Relaxed structures: P21/c Pt5Se4(001) on R-3c AlF3(10-14)

1 cell of Pt5Se4(001) on 1 of AlF3(10-14), with [010] along [1-210]; the film is strained by +4.9% and +3.4% in the plane and −4.3% along its normal. The learned potential PET-MAD placed the film on the substrate, for up to three pairs of terminations. DFT then relaxed up to 6 Å on each side of the interface, with the rest of the substrate held and the rest of the film rigid, and the same atoms of each slab alone.

The interface (16 Al, 48 F, 15 Pt and 12 Se atoms), relaxed in r2SCAN+rVV10:
91
Lattice="4.7951 0 0 0 6.9255 0 0 0 50.4" pbc="T T F"
F 1.64 1.26 7.638
F 3.118 4.708 7.617
Al 2.352 1.037 9.107
Al 2.439 4.495 9.103
F 2.897 2.756 9.207
F 1.907 6.22 9.205
F 3.873 0.62 9.966
F 0.923 4.078 9.966
F 1.403 1.332 10.575
F 3.395 4.795 10.566
Al 4.773 0.869 11.533
Al 0.021 4.331 11.531
F 4.292 2.608 11.554
F 0.5 6.071 11.553
F 3.322 0.449 12.498
F 1.47 3.911 12.5
F 0.932 1.129 13.05
F 3.861 4.591 13.048
Al 2.398 0.713 14.027
F 2.882 2.445 14.027
Al 2.398 4.176 14.027
F 1.913 5.907 14.027
F 3.839 0.306 15.022
F 0.957 3.769 15.022
F 1.441 0.977 15.526
F 3.354 4.44 15.526
Al 0 0.571 16.521
F 4.311 2.302 16.521
Al 0 4.033 16.521
F 0.484 5.765 16.521
F 3.354 0.164 17.517
F 1.441 3.627 17.517
F 0.957 0.835 18.021
F 3.839 4.298 18.021
Al 2.398 0.428 19.016
F 2.882 2.159 19.016
Al 2.398 3.891 19.016
F 1.913 5.622 19.016
F 3.839 0.021 20.011
F 0.957 3.484 20.011
F 1.441 0.692 20.515
F 3.354 4.155 20.515
Al 0 0.285 21.51
F 4.311 2.017 21.51
Al 0 3.748 21.51
F 0.484 5.479 21.51
F 1.474 3.347 22.478
F 3.325 6.804 22.483
F 0.939 0.547 23.026
F 3.868 4.012 23.033
Al 2.376 0.135 24.012
F 2.892 1.862 24.009
Al 2.422 3.593 23.998
F 1.92 5.318 24.027
F 0.942 3.142 24.901
F 3.865 6.664 24.907
F 1.423 0.391 25.556
F 3.358 3.817 25.561
Al 0.094 3.426 26.422
F 0.504 5.159 26.435
Al 4.707 6.858 26.464
F 4.334 1.72 26.578
F 1.433 3.079 27.428
F 3.35 6.469 27.39
Pt 2.527 1.924 29.061
Se 1.048 6.909 29.06
Se 3.926 3.935 29.18
Pt 2.434 5.341 30.613
Pt 4.096 0.772 30.693
Pt 0.836 3.065 30.729
Se 0.67 6.217 32.133
Se 2.627 2.15 32.162
Pt 4.01 4.213 32.466
Pt 1.612 0.735 34.073
Se 3.03 5.614 34.374
Se 0.233 2.795 34.458
Pt 3.261 1.859 35.897
Pt 1.696 4.142 35.919
Pt 0.026 6.505 35.883
Se 1.493 0.921 37.342
Se 3.491 5.026 37.428
Pt 0.107 2.981 37.726
Pt 2.504 6.437 39.321
Se 3.868 1.593 39.642
Se 1.073 4.417 39.642
Pt 0.911 0.634 41.085
Pt 2.368 2.961 41.124
Pt 4.104 5.308 41.162
Se 2.644 6.695 42.621
Pt 4.033 1.796 42.712
Se 0.635 3.796 42.743

The strained slab of P21/c Pt5Se4(001) alone (15 Pt and 12 Se atoms), relaxed in r2SCAN+rVV10:
27
Lattice="4.7951 0 0 0 6.9255 0 0 0 26.88" pbc="T T F"
Pt 2.489 1.914 6.599
Se 1.065 6.87 6.596
Se 3.878 3.926 6.719
Pt 4.114 0.754 8.222
Pt 2.422 5.343 8.167
Pt 0.817 3.064 8.264
Se 2.627 2.149 9.707
Se 0.65 6.231 9.671
Pt 4 4.215 10.011
Pt 1.612 0.745 11.615
Se 3.03 5.624 11.916
Se 0.232 2.805 12
Pt 3.261 1.869 13.438
Pt 0.026 6.514 13.425
Pt 1.696 4.152 13.461
Se 1.493 0.931 14.883
Se 3.491 5.036 14.97
Pt 0.107 2.991 15.267
Pt 2.504 6.447 16.862
Se 3.868 1.603 17.183
Se 1.073 4.427 17.183
Pt 0.911 0.644 18.626
Pt 2.368 2.971 18.665
Pt 4.104 5.318 18.703
Se 2.644 6.705 20.162
Pt 4.033 1.806 20.254
Se 0.635 3.805 20.285

The interface (16 Al, 48 F, 15 Pt and 12 Se atoms), relaxed in r2SCAN+rVV10:
91
Lattice="4.7951 0 0 0 6.9255 0 0 0 50.4" pbc="T T F"
F 2.071 1.108 7.299
F 3.202 4.782 7.536
Al 2.38 1 8.909
F 2.834 2.754 9.029
Al 2.411 4.502 8.966
F 1.82 6.205 9.05
F 3.875 0.606 9.804
F 0.88 4.073 9.803
F 1.381 1.327 10.356
F 3.361 4.785 10.435
Al 4.777 0.862 11.369
F 4.283 2.594 11.387
Al 0.012 4.321 11.379
F 0.49 6.06 11.401
F 3.314 0.455 12.336
F 1.481 3.909 12.338
F 0.957 1.135 12.867
F 3.853 4.587 12.892
Al 2.398 0.713 13.872
F 2.882 2.445 13.872
Al 2.398 4.176 13.872
F 1.913 5.907 13.872
F 3.839 0.306 14.867
F 0.957 3.769 14.867
F 1.441 0.977 15.371
F 3.354 4.44 15.371
Al 0 0.571 16.367
F 4.311 2.302 16.367
Al 0 4.033 16.367
F 0.484 5.765 16.367
F 3.354 0.164 17.362
F 1.441 3.627 17.362
F 0.957 0.835 17.866
F 3.839 4.298 17.866
Al 2.398 0.428 18.861
F 2.882 2.159 18.861
Al 2.398 3.891 18.861
F 1.913 5.622 18.861
F 3.839 0.021 19.856
F 0.957 3.484 19.856
F 1.441 0.692 20.36
F 3.354 4.155 20.36
Al 0 0.285 21.355
F 4.311 2.017 21.355
Al 0 3.748 21.355
F 0.484 5.479 21.355
F 1.472 3.338 22.323
F 3.322 6.797 22.323
F 0.921 0.543 22.882
F 3.864 4.007 22.879
Al 2.369 0.123 23.84
F 2.894 1.843 23.841
Al 2.419 3.581 23.852
F 1.905 5.309 23.85
F 0.95 3.122 24.75
F 3.824 6.608 24.768
F 1.458 0.368 25.413
F 3.348 3.806 25.41
F 0.496 5.156 26.225
F 4.314 1.677 26.323
Al 0.087 3.391 26.277
Al 4.726 6.859 26.253
F 1.278 3.085 27.398
F 3.641 6.507 27.489
Se 3.656 3.562 29.297
Pt 0.279 5.561 29.29
Se 1.647 0.675 29.436
Pt 0.179 2.05 30.881
Pt 1.864 4.403 30.909
Pt 3.374 6.695 30.967
Se 3.193 2.933 32.38
Se 0.383 5.763 32.395
Pt 1.757 0.907 32.713
Pt 4.159 4.34 34.314
Se 0.781 2.293 34.615
Se 2.779 6.4 34.699
Pt 2.573 3.183 36.124
Pt 1.012 5.463 36.138
Pt 4.242 0.821 36.16
Se 4.039 4.526 37.583
Se 1.242 1.705 37.67
Pt 2.653 6.585 37.967
Pt 0.255 3.116 39.562
Se 3.62 1.096 39.883
Se 1.619 5.197 39.883
Pt 3.457 4.238 41.326
Pt 1.855 1.987 41.403
Pt 0.119 6.566 41.365
Se 0.396 3.374 42.862
Se 3.181 0.474 42.985
Pt 1.784 5.4 42.953

The interface (16 Al, 48 F, 15 Pt and 12 Se atoms), relaxed in r2SCAN+rVV10:
91
Lattice="4.7951 0 0 0 6.9255 0 0 0 50.4" pbc="T T F"
F 1.793 1.227 7.448
F 2.833 4.646 7.384
Al 2.382 1.037 8.97
Al 2.395 4.486 8.956
F 2.906 2.761 9.088
F 1.914 6.227 9.091
F 3.902 0.613 9.82
F 0.894 4.066 9.819
F 1.41 1.341 10.428
F 3.388 4.793 10.403
Al 4.784 0.867 11.39
F 4.294 2.601 11.42
Al 0.008 4.33 11.383
F 0.505 6.068 11.406
F 3.328 0.432 12.353
F 1.461 3.917 12.361
F 0.937 1.127 12.903
F 3.844 4.591 12.892
Al 2.398 0.713 13.881
F 2.882 2.445 13.881
Al 2.398 4.176 13.881
F 1.913 5.907 13.881
F 3.839 0.306 14.876
F 0.957 3.769 14.876
F 1.441 0.977 15.38
F 3.354 4.44 15.38
Al 0 0.571 16.375
F 4.311 2.302 16.375
Al 0 4.033 16.375
F 0.484 5.765 16.375
F 3.354 0.164 17.37
F 1.441 3.627 17.37
F 0.957 0.835 17.874
F 3.839 4.298 17.874
Al 2.398 0.428 18.869
F 2.882 2.159 18.869
Al 2.398 3.891 18.869
F 1.913 5.622 18.869
F 3.839 0.021 19.865
F 0.957 3.484 19.865
F 1.441 0.692 20.369
F 3.354 4.155 20.369
Al 0 0.285 21.364
F 4.311 2.017 21.364
Al 0 3.748 21.364
F 0.484 5.479 21.364
F 1.476 3.345 22.322
F 3.325 6.813 22.34
F 0.93 0.55 22.887
F 3.869 4.011 22.884
Al 2.419 3.602 23.846
F 1.892 5.324 23.848
Al 2.37 0.132 23.865
F 2.877 1.86 23.861
F 0.937 3.195 24.738
F 3.82 6.601 24.799
F 1.433 0.353 25.426
F 3.337 3.859 25.403
F 4.261 1.728 26.209
Al 0.071 3.416 26.252
Al 4.699 6.911 26.309
F 0.421 5.182 26.363
F 1.234 3.042 27.388
F 3.519 6.638 27.486
Pt 0.269 0.695 29.205
Se 3.654 2.725 29.265
Se 1.633 5.584 29.404
Pt 1.857 1.874 30.828
Pt 0.158 4.223 30.843
Pt 3.359 6.498 30.909
Se 0.372 0.523 32.334
Se 3.163 3.336 32.331
Pt 1.743 5.375 32.662
Pt 4.142 1.956 34.261
Se 0.764 4.002 34.562
Se 2.762 6.821 34.646
Pt 0.996 0.832 36.085
Pt 2.556 3.112 36.071
Pt 4.225 5.474 36.107
Se 4.022 1.77 37.529
Se 1.225 4.59 37.616
Pt 2.637 6.635 37.914
Pt 0.239 3.179 39.508
Se 1.603 1.098 39.83
Se 3.603 5.199 39.83
Pt 3.44 2.057 41.272
Pt 1.838 4.308 41.35
Pt 0.102 6.655 41.312
Se 0.379 2.922 42.809
Pt 1.768 0.895 42.9
Se 3.165 5.821 42.931
